Relaxed structures from a DFT study of interstitial H at the extrinsic stacking fault on (0001) in GaN (P63mc)

They can include metastable forms and reference structures, such as a clean host or a free molecule. Learned potentials proposed many of the starting structures, and made any amorphous part.

A guest at one site (Ga132HN132, charge +1), relaxed in r2SCAN:
265
Lattice="9.551 -5.5143 0 0 11.0286 0 0 0 28.5262" pbc="T T T"
N 4.775 -2.755 1.948
N 7.96 -2.757 1.948
N 0.001 0.001 1.95
N 6.366 0.001 1.95
N 7.958 2.757 1.948
N 0.001 5.514 1.948
N 3.183 5.514 1.95
N 6.366 5.514 1.948
N 1.592 8.273 1.948
N 3.183 0.002 1.953
N 1.593 2.757 1.953
N 4.774 2.757 1.953
Ga 6.367 -3.676 2.577
Ga 1.592 -0.919 2.581
Ga 4.775 -0.919 2.581
Ga 7.959 -0.919 2.577
Ga 0 1.839 2.581
Ga 3.183 1.839 2.585
Ga 6.367 1.839 2.581
Ga 1.591 4.596 2.581
Ga 4.776 4.596 2.581
Ga 7.959 4.596 2.577
Ga 0 7.353 2.577
Ga 3.183 7.353 2.577
N 6.367 -3.676 4.535
N 1.594 -0.918 4.544
N 4.774 -0.918 4.544
N 7.958 -0.918 4.535
N 0.001 1.84 4.544
N 6.366 1.84 4.544
N 1.591 4.594 4.544
N 4.776 4.594 4.544
N 7.96 4.596 4.535
N 0 7.353 4.535
N 3.184 7.352 4.535
N 3.184 1.839 4.556
Ga 7.956 -2.754 5.166
Ga 3.183 -0.005 5.17
Ga 6.369 -0.001 5.167
Ga 9.547 0.002 5.166
Ga 1.587 2.76 5.17
Ga 4.78 2.76 5.17
Ga 7.962 2.76 5.166
Ga 3.183 5.517 5.167
Ga 6.371 5.517 5.166
Ga 9.549 5.514 5.167
Ga 1.592 8.268 5.166
Ga 4.775 8.268 5.166
N 7.957 -2.755 7.123
N 6.369 -0.001 7.126
N 9.548 0.001 7.123
N 7.961 2.76 7.123
N 3.183 5.517 7.126
N 6.37 5.515 7.123
N 9.549 5.513 7.126
N 1.593 8.269 7.123
N 4.774 8.269 7.123
N 3.184 0.002 7.158
N 1.593 2.757 7.158
N 4.774 2.757 7.158
Ga 3.184 1.839 7.684
Ga 6.367 -3.676 7.758
Ga 9.533 -3.683 7.758
Ga 4.791 -0.93 7.758
Ga 7.962 -0.92 7.763
Ga 6.385 1.831 7.758
Ga 1.59 4.615 7.758
Ga 4.777 4.615 7.758
Ga 7.956 4.594 7.763
Ga 0 7.353 7.758
Ga 3.184 7.356 7.763
Ga 1.576 10.099 7.758
N 6.367 -3.676 9.712
N 9.522 -3.683 9.71
N 4.796 -0.94 9.71
N 7.959 -0.918 9.718
N 6.396 1.832 9.71
N 1.583 4.624 9.71
N 4.784 4.624 9.71
N 7.959 4.596 9.718
N 0 7.353 9.712
N 3.184 7.353 9.718
N 1.571 10.089 9.71
N 3.184 1.839 9.872
Ga 7.936 -2.751 10.366
Ga 3.184 -0.151 10.354
Ga 6.374 -0.003 10.369
Ga 9.534 0.017 10.366
Ga 1.46 2.834 10.354
Ga 4.907 2.834 10.355
Ga 7.982 2.764 10.366
Ga 3.184 5.522 10.369
Ga 6.384 5.532 10.366
Ga 9.544 5.511 10.369
Ga 1.585 8.249 10.366
Ga 4.782 8.249 10.366
H 3.184 1.839 10.904
N 4.776 -2.757 12.313
N 7.958 -2.757 12.313
N 3.184 -0.003 12.297
N 6.37 -0.001 12.312
N 1.589 2.759 12.297
N 4.778 2.759 12.297
N 7.96 2.758 12.313
N 0 5.515 12.313
N 3.184 5.518 12.312
N 6.367 5.515 12.313
N 9.548 5.513 12.312
N 1.591 8.272 12.313
Ga 7.958 -4.594 12.968
Ga 6.367 -1.839 12.968
Ga 9.543 -1.833 12.973
Ga 1.581 0.914 12.964
Ga 4.786 0.914 12.964
Ga 7.96 0.921 12.968
Ga 3.183 3.689 12.964
Ga 6.375 3.681 12.973
Ga 1.59 6.435 12.968
Ga 4.777 6.435 12.968
Ga 0 9.189 12.968
Ga 3.183 9.182 12.973
N 7.959 -4.595 14.912
N 3.183 -1.837 14.913
N 6.367 -1.837 14.912
N 1.592 0.92 14.904
N 4.775 0.92 14.904
N 7.959 0.919 14.912
N 0 3.676 14.913
N 3.183 3.676 14.904
N 6.367 3.676 14.913
N 1.592 6.434 14.912
N 4.775 6.434 14.912
N 0 9.191 14.912
Ga 6.367 -3.676 15.563
Ga 1.591 -0.918 15.562
Ga 4.776 -0.918 15.562
Ga 7.958 -0.918 15.564
Ga -0.001 1.838 15.562
Ga 3.183 1.839 15.558
Ga 6.367 1.838 15.562
Ga 1.592 4.596 15.562
Ga 4.775 4.596 15.562
Ga 7.96 4.596 15.564
Ga 0 7.353 15.563
Ga 3.183 7.352 15.564
N 6.367 -3.676 17.508
N 1.591 -0.918 17.507
N 4.775 -0.918 17.507
N 7.959 -0.919 17.508
N 0 1.838 17.507
N 3.183 1.839 17.504
N 6.366 1.838 17.507
N 1.592 4.595 17.507
N 4.774 4.595 17.507
N 7.958 4.595 17.508
N 0 7.353 17.508
N 3.183 7.353 17.508
Ga 4.775 -2.756 18.158
Ga 7.959 -2.757 18.158
Ga -0.001 0 18.158
Ga 3.183 0.001 18.157
Ga 6.367 0 18.158
Ga 1.592 2.757 18.157
Ga 4.775 2.757 18.157
Ga 7.959 2.757 18.158
Ga 0 5.515 18.158
Ga 3.183 5.515 18.158
Ga 6.366 5.515 18.158
Ga 1.591 8.272 18.158
N 4.775 -2.756 20.104
N 7.959 -2.757 20.104
N 0 0 20.104
N 3.183 0.001 20.103
N 6.367 0 20.104
N 1.592 2.757 20.103
N 4.775 2.757 20.103
N 7.959 2.757 20.104
N 0 5.515 20.104
N 3.183 5.515 20.104
N 6.367 5.515 20.104
N 1.591 8.272 20.104
Ga 6.367 -3.676 20.749
Ga 1.592 -0.918 20.749
Ga 4.775 -0.918 20.749
Ga 7.959 -0.919 20.749
Ga 0 1.838 20.749
Ga 3.183 1.839 20.748
Ga 6.367 1.838 20.749
Ga 1.592 4.595 20.749
Ga 4.775 4.595 20.749
Ga 7.959 4.596 20.749
Ga 0 7.353 20.749
Ga 3.183 7.353 20.749
N 6.367 -3.676 22.698
N 1.592 -0.919 22.698
N 4.775 -0.919 22.698
N 7.959 -0.919 22.698
N 0 1.839 22.698
N 3.183 1.839 22.698
N 6.367 1.839 22.698
N 1.592 4.596 22.698
N 4.775 4.596 22.698
N 7.959 4.596 22.698
N 0 7.353 22.698
N 3.183 7.353 22.698
Ga 4.775 -2.757 23.339
Ga 7.959 -2.757 23.339
Ga 0 0 23.339
Ga 3.183 0.001 23.339
Ga 6.367 0 23.339
Ga 1.592 2.757 23.339
Ga 4.775 2.757 23.339
Ga 7.959 2.758 23.339
Ga 0 5.515 23.339
Ga 3.183 5.515 23.339
Ga 6.367 5.515 23.339
Ga 1.592 8.272 23.339
N 4.775 -2.757 25.291
N 7.959 -2.757 25.291
N 0 0 25.291
N 3.183 0.001 25.291
N 6.367 0 25.291
N 1.592 2.757 25.291
N 4.775 2.757 25.291
N 7.959 2.758 25.291
N 0 5.515 25.291
N 3.183 5.515 25.291
N 6.367 5.515 25.291
N 1.592 8.272 25.291
Ga 6.367 -3.676 25.928
Ga 1.592 -0.918 25.929
Ga 4.775 -0.918 25.929
Ga 7.959 -0.919 25.928
Ga 0 1.839 25.929
Ga 3.183 1.839 25.929
Ga 6.367 1.839 25.929
Ga 1.592 4.595 25.929
Ga 4.775 4.595 25.929
Ga 7.959 4.596 25.928
Ga 0 7.353 25.928
Ga 3.183 7.353 25.928
N 6.367 -3.676 27.883
N 1.592 -0.918 27.884
N 4.775 -0.918 27.884
N 7.959 -0.918 27.884
N 0.001 1.839 27.884
N 3.183 1.839 27.885
N 6.366 1.839 27.884
N 1.592 4.595 27.884
N 4.775 4.595 27.884
N 7.959 4.596 27.884
N 0 7.353 27.883
N 3.183 7.352 27.884
Ga 4.775 -2.756 28.516
Ga 7.959 -2.757 28.516
Ga 0 0.001 28.518
Ga 3.183 0.001 28.519
Ga 6.367 0.001 28.518
Ga 1.592 2.757 28.519
Ga 4.775 2.757 28.519
Ga 7.959 2.757 28.516
Ga 0 5.515 28.516
Ga 3.183 5.514 28.518
Ga 6.367 5.515 28.516
Ga 1.592 8.272 28.516

A guest at one site (Ga132HN132, charge +1), relaxed in r2SCAN:
265
Lattice="9.551 -5.5143 0 0 11.0286 0 0 0 28.5262" pbc="T T T"
Ga 4.776 -2.757 -0.001
Ga 7.96 -2.757 -0.001
Ga 0 0 -0.001
Ga 3.184 0 -0.001
Ga 6.368 0 -0.001
Ga 1.592 2.757 -0.001
Ga 4.776 2.757 -0.001
Ga 7.96 2.757 -0.001
Ga 0 5.514 -0.001
Ga 3.184 5.514 -0.001
Ga 6.368 5.514 -0.001
Ga 1.592 8.271 -0.001
N 4.778 -2.756 1.949
N 7.962 -2.756 1.949
N 0.003 0.001 1.95
N 6.37 0.001 1.95
N 4.778 2.758 1.95
N 7.962 2.759 1.949
N 0.003 5.516 1.949
N 3.187 5.515 1.95
N 6.37 5.515 1.949
N 1.595 8.273 1.949
N 3.186 0.001 1.95
N 1.595 2.758 1.95
Ga 6.371 -3.675 2.586
Ga 1.595 -0.918 2.587
Ga 4.779 -0.918 2.586
Ga 7.962 -0.918 2.586
Ga 0.003 1.839 2.587
Ga 3.187 1.839 2.587
Ga 6.371 1.84 2.586
Ga 1.595 4.597 2.586
Ga 4.779 4.597 2.586
Ga 7.962 4.597 2.587
Ga 0.003 7.354 2.586
Ga 3.187 7.354 2.586
N 6.373 -3.674 4.54
N 1.597 -0.916 4.541
N 4.781 -0.916 4.541
N 7.965 -0.917 4.539
N 0.005 1.841 4.541
N 3.189 1.841 4.541
N 6.373 1.841 4.54
N 1.597 4.598 4.541
N 4.781 4.598 4.54
N 7.965 4.598 4.541
N 0.005 7.356 4.54
N 3.189 7.355 4.539
Ga 4.781 -2.755 5.172
Ga 7.964 -2.754 5.173
Ga 0.005 0.003 5.173
Ga 3.19 0.002 5.173
Ga 6.374 0.003 5.172
Ga 1.597 2.76 5.173
Ga 4.782 2.761 5.173
Ga 7.965 2.76 5.174
Ga 0.005 5.518 5.172
Ga 3.19 5.518 5.172
Ga 6.373 5.517 5.174
Ga 1.597 8.274 5.173
N 4.784 -2.755 7.128
N 7.966 -2.753 7.13
N 0.007 0.004 7.131
N 3.193 0.003 7.131
N 6.377 0.005 7.129
N 1.599 2.763 7.131
N 4.785 2.762 7.13
N 7.967 2.761 7.131
N 0.007 5.52 7.128
N 3.193 5.52 7.129
N 6.375 5.518 7.131
N 1.6 8.275 7.13
Ga 6.376 -3.673 7.762
Ga 1.599 -0.916 7.758
Ga 4.789 -0.918 7.754
Ga 7.968 -0.914 7.761
Ga 0.006 1.842 7.758
Ga 3.193 1.843 7.756
Ga 6.376 1.842 7.762
Ga 1.6 4.605 7.754
Ga 4.784 4.6 7.762
Ga 7.966 4.599 7.761
Ga 0.008 7.357 7.762
Ga 3.193 7.358 7.761
N 6.378 -3.672 9.722
N 1.602 -0.914 9.721
N 4.796 -0.919 9.713
N 7.972 -0.914 9.72
N 0.01 1.844 9.721
N 3.194 1.844 9.718
N 6.378 1.843 9.722
N 1.602 4.612 9.713
N 4.785 4.601 9.722
N 7.967 4.6 9.722
N 0.009 7.36 9.722
N 3.195 7.36 9.72
Ga 7.968 -2.75 10.349
Ga 0.005 0.002 10.338
Ga 3.208 -0.003 10.318
Ga 6.382 0.004 10.349
Ga 1.601 2.779 10.318
Ga 4.787 2.764 10.348
Ga 3.195 5.524 10.349
Ga 1.602 8.275 10.349
Ga 4.788 -2.754 10.351
Ga 7.969 2.762 10.352
Ga 0.009 5.523 10.351
Ga 6.376 5.52 10.352
N 4.786 -2.752 12.314
N 7.969 -2.749 12.313
N 0.025 0.014 12.321
N 3.221 -0.006 12.291
N 6.382 0.004 12.312
N 1.605 2.792 12.291
N 4.787 2.763 12.312
N 7.972 2.766 12.315
N 0.01 5.52 12.314
N 3.195 5.524 12.312
N 6.382 5.52 12.315
N 1.603 8.275 12.313
Ga 1.658 0.957 12.776
Ga 7.962 -4.58 12.948
Ga 3.194 -1.844 12.949
Ga 4.8 0.926 12.939
Ga 7.97 0.926 12.949
Ga 0 3.687 12.949
Ga 3.202 3.694 12.939
Ga 4.787 6.439 12.949
Ga 0.015 9.185 12.948
Ga 6.375 -1.833 12.951
Ga 6.38 3.683 12.951
Ga 1.6 6.437 12.951
H 0.675 0.389 14.43
N 7.965 -4.59 14.916
N 6.367 -1.841 14.909
N 9.544 -1.815 14.91
N 1.477 0.852 14.886
N 4.753 0.909 14.9
N 7.948 0.924 14.906
N 3.164 3.661 14.9
N 6.366 3.675 14.908
N 1.59 6.434 14.909
N 4.775 6.42 14.906
N 0.008 9.192 14.916
N 3.2 9.173 14.91
Ga 9.464 -3.585 15.634
Ga 4.782 -0.93 15.562
Ga 7.942 -0.903 15.56
Ga 6.363 1.84 15.555
Ga 9.542 1.828 15.558
Ga 3.229 1.864 15.563
Ga 1.586 4.606 15.562
Ga 4.776 4.59 15.555
Ga 7.953 4.592 15.566
Ga 3.189 7.329 15.56
Ga 6.354 7.35 15.558
Ga 1.627 9.988 15.634
N 9.535 -3.672 17.54
N 4.769 -0.924 17.508
N 7.95 -0.922 17.508
N 3.154 1.821 17.483
N 6.353 1.833 17.502
N 9.542 1.832 17.507
N 1.585 4.591 17.508
N 4.764 4.586 17.502
N 7.952 4.591 17.509
N 3.176 7.345 17.508
N 6.358 7.347 17.507
N 1.587 10.094 17.54
Ga 7.932 -2.752 18.182
Ga 3.184 -0.012 18.172
Ga 6.359 -0.003 18.163
Ga 9.541 -0.005 18.163
Ga 1.582 2.763 18.172
Ga 4.766 2.751 18.156
Ga 7.949 2.751 18.161
Ga 3.177 5.509 18.163
Ga 6.357 5.508 18.161
Ga 9.537 5.506 18.171
Ga 1.583 8.245 18.182
Ga 4.766 8.265 18.163
N 7.948 -2.76 20.116
N 3.178 -0.003 20.107
N 6.36 -0.004 20.105
N 9.544 -0.005 20.106
N 4.763 2.75 20.096
N 1.587 2.753 20.107
N 7.95 2.752 20.103
N 3.177 5.509 20.105
N 6.359 5.509 20.103
N 9.544 5.51 20.108
N 1.584 8.263 20.116
N 4.767 8.267 20.106
Ga 9.543 -3.68 20.758
Ga 4.77 -0.924 20.758
Ga 7.951 -0.92 20.76
Ga 3.176 1.834 20.76
Ga 6.358 1.834 20.753
Ga 9.54 1.832 20.759
Ga 1.585 4.593 20.758
Ga 4.768 4.589 20.753
Ga 7.95 4.59 20.756
Ga 3.179 7.346 20.76
Ga 6.357 7.346 20.759
Ga 1.585 10.104 20.758
N 9.546 -3.679 22.7
N 4.771 -0.922 22.7
N 7.954 -0.921 22.702
N 3.179 1.835 22.701
N 6.361 1.836 22.696
N 9.545 1.835 22.701
N 1.587 4.592 22.7
N 4.77 4.591 22.696
N 7.954 4.592 22.698
N 3.179 7.348 22.702
N 6.361 7.348 22.701
N 1.587 10.106 22.7
Ga 7.954 -2.76 23.347
Ga 3.179 -0.004 23.348
Ga 6.362 -0.002 23.347
Ga 9.546 -0.003 23.349
Ga 1.587 2.754 23.348
Ga 4.771 2.754 23.348
Ga 7.953 2.754 23.347
Ga 3.179 5.51 23.347
Ga 6.362 5.51 23.347
Ga 9.546 5.511 23.347
Ga 1.587 8.268 23.347
Ga 4.771 8.268 23.349
N 7.957 -2.759 25.292
N 3.181 -0.002 25.293
N 6.365 -0.001 25.292
N 9.549 -0.002 25.293
N 1.589 2.755 25.293
N 4.773 2.755 25.292
N 7.956 2.755 25.292
N 3.181 5.512 25.292
N 6.365 5.512 25.292
N 9.548 5.512 25.292
N 1.589 8.27 25.292
N 4.773 8.27 25.293
Ga 9.549 -3.678 25.937
Ga 4.773 -0.92 25.937
Ga 7.957 -0.921 25.937
Ga 3.181 1.836 25.937
Ga 6.365 1.837 25.937
Ga 9.548 1.837 25.936
Ga 1.59 4.594 25.937
Ga 4.773 4.593 25.937
Ga 7.957 4.594 25.936
Ga 3.181 7.351 25.937
Ga 6.365 7.35 25.936
Ga 1.589 10.108 25.937
N 6.368 -3.677 27.884
N 1.592 -0.919 27.885
N 4.776 -0.919 27.885
N 7.959 -0.919 27.885
N 0 1.838 27.885
N 3.184 1.838 27.885
N 6.367 1.838 27.885
N 1.592 4.595 27.885
N 4.776 4.595 27.885
N 7.959 4.595 27.884
N 0 7.352 27.884
N 3.184 7.352 27.885

A guest at one site (Ga132HN132, charge +1), relaxed in r2SCAN:
265
Lattice="9.551 -5.5143 0 0 11.0286 0 0 0 28.5262" pbc="T T T"
Ga 4.776 -2.758 -0.003
Ga 7.96 -2.758 -0.002
Ga 0.001 0 -0.003
Ga 3.184 0 -0.003
Ga 6.368 0 -0.002
Ga 1.592 2.757 -0.003
Ga 4.776 2.757 -0.002
Ga 7.96 2.757 -0.002
Ga 0.001 5.514 -0.002
Ga 3.184 5.514 -0.002
Ga 6.368 5.514 -0.002
Ga 1.592 8.271 -0.003
N 4.776 -2.758 1.949
N 7.96 -2.758 1.949
N 0.001 0 1.949
N 3.184 0 1.949
N 6.368 0 1.949
N 1.592 2.757 1.949
N 4.776 2.757 1.949
N 7.96 2.757 1.949
N 0 5.514 1.949
N 3.184 5.514 1.949
N 6.368 5.514 1.949
N 1.592 8.271 1.949
Ga 6.368 -3.677 2.587
Ga 1.592 -0.919 2.587
Ga 4.776 -0.919 2.586
Ga 7.96 -0.92 2.587
Ga 0.001 1.838 2.587
Ga 3.184 1.838 2.587
Ga 6.368 1.838 2.587
Ga 1.592 4.595 2.587
Ga 4.776 4.595 2.587
Ga 7.96 4.595 2.586
Ga 0 7.352 2.587
Ga 3.184 7.352 2.587
N 6.368 -3.677 4.542
N 1.592 -0.919 4.542
N 4.775 -0.919 4.541
N 7.959 -0.92 4.542
N 0.001 1.837 4.542
N 3.184 1.838 4.542
N 6.367 1.838 4.542
N 1.592 4.594 4.541
N 4.776 4.595 4.542
N 7.96 4.595 4.541
N 0 7.352 4.542
N 3.184 7.352 4.542
Ga 4.776 -2.757 5.175
Ga 7.96 -2.758 5.175
Ga 0 0 5.176
Ga 3.184 0 5.176
Ga 6.367 -0.001 5.175
Ga 1.592 2.757 5.176
Ga 4.775 2.756 5.175
Ga 7.959 2.757 5.175
Ga 0.001 5.514 5.175
Ga 3.184 5.514 5.175
Ga 6.368 5.514 5.175
Ga 1.592 8.272 5.175
N 4.776 -2.757 7.132
N 7.961 -2.758 7.133
N 0.001 0 7.135
N 3.183 0 7.135
N 6.367 -0.001 7.132
N 1.592 2.756 7.135
N 4.774 2.756 7.133
N 7.959 2.758 7.132
N 0.001 5.514 7.132
N 3.183 5.514 7.132
N 6.368 5.513 7.132
N 1.592 8.273 7.133
Ga 6.368 -3.677 7.762
Ga 1.592 -0.919 7.765
Ga 4.775 -0.919 7.764
Ga 7.96 -0.919 7.762
Ga 0 1.838 7.765
Ga 3.184 1.838 7.765
Ga 6.367 1.838 7.762
Ga 1.592 4.595 7.764
Ga 4.775 4.595 7.762
Ga 7.96 4.595 7.764
Ga 0 7.352 7.762
Ga 3.184 7.352 7.762
N 6.368 -3.676 9.72
N 1.592 -0.918 9.73
N 4.774 -0.918 9.727
N 7.96 -0.92 9.72
N 0.001 1.837 9.73
N 3.183 1.837 9.73
N 6.367 1.838 9.72
N 1.592 4.593 9.727
N 4.775 4.595 9.72
N 7.961 4.596 9.727
N 0 7.353 9.72
N 3.184 7.353 9.72
Ga 7.956 -2.755 10.35
Ga 3.186 -0.001 10.35
Ga 6.37 0 10.348
Ga 9.55 0.002 10.348
Ga 1.592 2.759 10.35
Ga 4.779 2.759 10.35
Ga 7.958 2.755 10.348
Ga 3.185 5.516 10.348
Ga 6.365 5.514 10.348
Ga 9.549 5.513 10.35
Ga 1.592 8.268 10.35
Ga 4.777 8.269 10.348
N 4.778 -2.758 12.308
N 7.958 -2.756 12.312
N 0.003 0.002 12.34
N 3.181 0.002 12.34
N 6.369 -0.002 12.308
N 1.592 2.754 12.34
N 4.777 2.758 12.312
N 7.957 2.757 12.308
N 0.001 5.517 12.308
N 3.183 5.516 12.308
N 6.366 5.513 12.308
N 1.592 8.27 12.312
Ga 6.366 -1.837 12.949
Ga 9.539 -1.826 12.944
Ga 1.592 0.919 12.873
Ga 4.792 0.924 12.944
Ga 7.959 0.919 12.945
Ga 3.196 3.688 12.944
Ga 6.37 3.677 12.949
Ga 9.547 3.66 12.944
Ga 1.592 6.431 12.949
Ga 4.776 6.433 12.945
Ga 7.943 6.438 12.944
Ga 3.188 9.174 12.944
N 6.365 -1.836 14.905
N 9.541 -1.811 14.898
N 4.804 0.915 14.899
N 7.96 0.919 14.9
N 3.195 3.703 14.899
N 6.371 3.678 14.905
N 9.534 3.654 14.898
N 1.592 6.43 14.905
N 4.776 6.434 14.9
N 7.931 6.429 14.898
N 3.202 9.168 14.899
N 1.593 0.919 15.067
Ga 9.419 -3.6 15.55
Ga 4.78 -0.921 15.558
Ga 7.941 -0.902 15.557
Ga 6.392 1.846 15.557
Ga 9.546 1.814 15.557
Ga 3.316 1.915 15.551
Ga 1.592 4.6 15.558
Ga 4.795 4.612 15.557
Ga 7.956 4.593 15.558
Ga 3.19 7.328 15.557
Ga 6.344 7.36 15.557
Ga 1.592 9.957 15.55
H 1.592 0.919 16.1
N 6.367 -3.676 17.503
N 9.549 -3.674 17.491
N 4.779 -0.92 17.501
N 7.959 -0.918 17.503
N 3.188 1.84 17.491
N 6.369 1.839 17.503
N 1.593 4.598 17.501
N 4.777 4.596 17.503
N 7.958 4.594 17.501
N 0.001 7.352 17.503
N 3.185 7.352 17.503
N 1.593 10.106 17.491
Ga 7.951 -2.752 18.166
Ga 3.195 -0.006 18.157
Ga 6.369 0.002 18.159
Ga 1.593 2.769 18.157
Ga 4.785 2.762 18.166
Ga 7.961 2.756 18.159
Ga -0.001 5.515 18.159
Ga 3.186 5.515 18.159
Ga 6.367 5.516 18.159
Ga 9.542 5.509 18.157
Ga 1.593 8.262 18.166
Ga 4.776 8.27 18.159
N 4.776 -2.757 20.101
N 7.96 -2.757 20.103
N 0.002 0.001 20.095
N 3.184 0.001 20.095
N 6.368 0.001 20.101
N 1.593 2.756 20.095
N 4.777 2.757 20.103
N 7.961 2.758 20.101
N 0.001 5.514 20.101
N 3.185 5.514 20.101
N 6.369 5.515 20.101
N 1.593 8.272 20.103
Ga 6.367 -3.676 20.753
Ga 1.593 -0.919 20.751
Ga 4.777 -0.919 20.751
Ga 7.96 -0.918 20.753
Ga 0.001 1.838 20.751
Ga 3.185 1.838 20.751
Ga 6.37 1.838 20.753
Ga 1.593 4.596 20.751
Ga 4.777 4.597 20.753
Ga 7.96 4.595 20.751
Ga 0 7.352 20.753
Ga 3.186 7.352 20.753
N 6.368 -3.676 22.696
N 1.593 -0.919 22.693
N 4.776 -0.919 22.694
N 7.96 -0.919 22.696
N 0.001 1.838 22.693
N 3.184 1.838 22.693
N 6.369 1.838 22.696
N 1.593 4.594 22.694
N 4.777 4.595 22.696
N 7.961 4.596 22.694
N 0.001 7.352 22.696
N 3.185 7.352 22.696
Ga 4.776 -2.757 23.344
Ga 7.96 -2.757 23.343
Ga 0.001 0 23.343
Ga 3.185 0 23.343
Ga 6.368 0 23.344
Ga 1.593 2.757 23.343
Ga 4.776 2.757 23.343
Ga 7.96 2.757 23.344
Ga 0.001 5.514 23.344
Ga 3.185 5.514 23.344
Ga 6.369 5.514 23.344
Ga 1.593 8.272 23.343
N 4.776 -2.757 25.289
N 7.96 -2.758 25.289
N 0.001 0 25.289
N 3.184 0 25.289
N 6.368 0 25.289
N 1.593 2.757 25.289
N 4.776 2.757 25.289
N 7.96 2.757 25.289
N 0.001 5.514 25.289
N 3.184 5.514 25.289
N 6.368 5.514 25.289
N 1.593 8.271 25.289
Ga 6.368 -3.676 25.934
Ga 1.593 -0.919 25.934
Ga 4.776 -0.919 25.934
Ga 7.96 -0.919 25.934
Ga 0.001 1.838 25.934
Ga 3.185 1.838 25.934
Ga 6.368 1.838 25.934
Ga 1.593 4.595 25.934
Ga 4.776 4.595 25.934
Ga 7.96 4.595 25.934
Ga 0.001 7.352 25.934
Ga 3.185 7.352 25.934
N 6.368 -3.677 27.883
N 1.593 -0.919 27.882
N 4.776 -0.919 27.883
N 7.96 -0.919 27.883
N 0.001 1.838 27.883
N 3.184 1.838 27.883
N 6.368 1.838 27.883
N 1.593 4.595 27.883
N 4.776 4.595 27.883
N 7.96 4.595 27.883
N 0.001 7.352 27.883
N 3.184 7.352 27.883
